Relaxed surfaces of BaSc2TiRu2Ge (P4/nmm)

Miller indices refer to the conventional cell with roughly a = 4.5 Å, c = 14.7 Å. A slab's termination, or an adsorbate's site, needn't be the most stable one. Unless it was free, the lattice is the bulk crystal's, which may come from another functional.

A (001) slab (2 Ba, 2 Ge, 4 Ru, 4 Sc and 2 Ti atoms), relaxed in r2SCAN:
14
Lattice="4.5106 0 0 0 4.5106 0 0 0 27.8678" pbc="T T F"
Ba 1.128 1.128 7.842
Ge 3.383 3.383 9.156
Sc 3.383 1.128 10.86
Sc 1.128 3.383 10.86
Ru 1.128 1.128 12.45
Ru 3.383 3.383 12.451
Ti 3.383 1.128 13.934
Ti 1.128 3.383 13.934
Ru 1.128 1.128 15.417
Ru 3.383 3.383 15.418
Sc 3.383 1.128 17.008
Sc 1.128 3.383 17.008
Ge 1.128 1.128 18.712
Ba 3.383 3.383 20.026

A (001) slab with Ba2 beyond the crystal's formula (6 Ba, 4 Ge, 8 Ru, 8 Sc and 4 Ti atoms), relaxed in r2SCAN:
30
Lattice="4.5106 0 0 0 9.0212 0 0 0 32.6454" pbc="T T F"
Ba 3.383 1.138 8.014
Ba 1.128 3.555 10.275
Ba 1.128 7.724 10.269
Ge 3.383 1.123 11.416
Ge 3.383 5.643 11.671
Sc 1.128 1.127 13.202
Sc 3.383 3.351 13.243
Sc 1.128 5.639 13.294
Sc 3.383 7.925 13.259
Ru 3.383 1.13 14.84
Ru 1.128 3.368 14.835
Ru 3.383 5.636 14.839
Ru 1.128 7.909 14.842
Ti 1.128 1.133 16.308
Ti 3.383 3.388 16.31
Ti 1.128 5.633 16.336
Ti 3.383 7.888 16.337
Ru 3.383 1.112 17.803
Ru 1.128 3.385 17.806
Ru 3.383 5.654 17.81
Ru 1.128 7.891 17.806
Sc 1.128 1.096 19.386
Sc 3.383 3.382 19.351
Sc 1.128 5.67 19.402
Sc 3.383 7.894 19.443
Ge 1.128 3.379 20.974
Ge 1.128 7.898 21.23
Ba 3.383 1.297 22.377
Ba 3.383 5.466 22.37
Ba 1.128 7.883 24.632

A (001) slab with Ba2 beyond the crystal's formula (4 Ba, 2 Ge, 4 Ru, 4 Sc and 2 Ti atoms), relaxed in r2SCAN:
16
Lattice="4.5106 0 0 0 4.5106 0 0 0 32.6454" pbc="T T F"
Ba 3.383 3.383 7.603
Ba 1.128 1.128 10.313
Ge 3.383 3.383 11.505
Sc 3.383 1.128 13.244
Sc 1.128 3.383 13.244
Ru 1.128 1.128 14.838
Ru 3.383 3.383 14.844
Ti 3.383 1.128 16.323
Ti 1.128 3.383 16.323
Ru 1.128 1.128 17.802
Ru 3.383 3.383 17.808
Sc 3.383 1.128 19.402
Sc 1.128 3.383 19.402
Ge 1.128 1.128 21.141
Ba 3.383 3.383 22.333
Ba 1.128 1.128 25.042
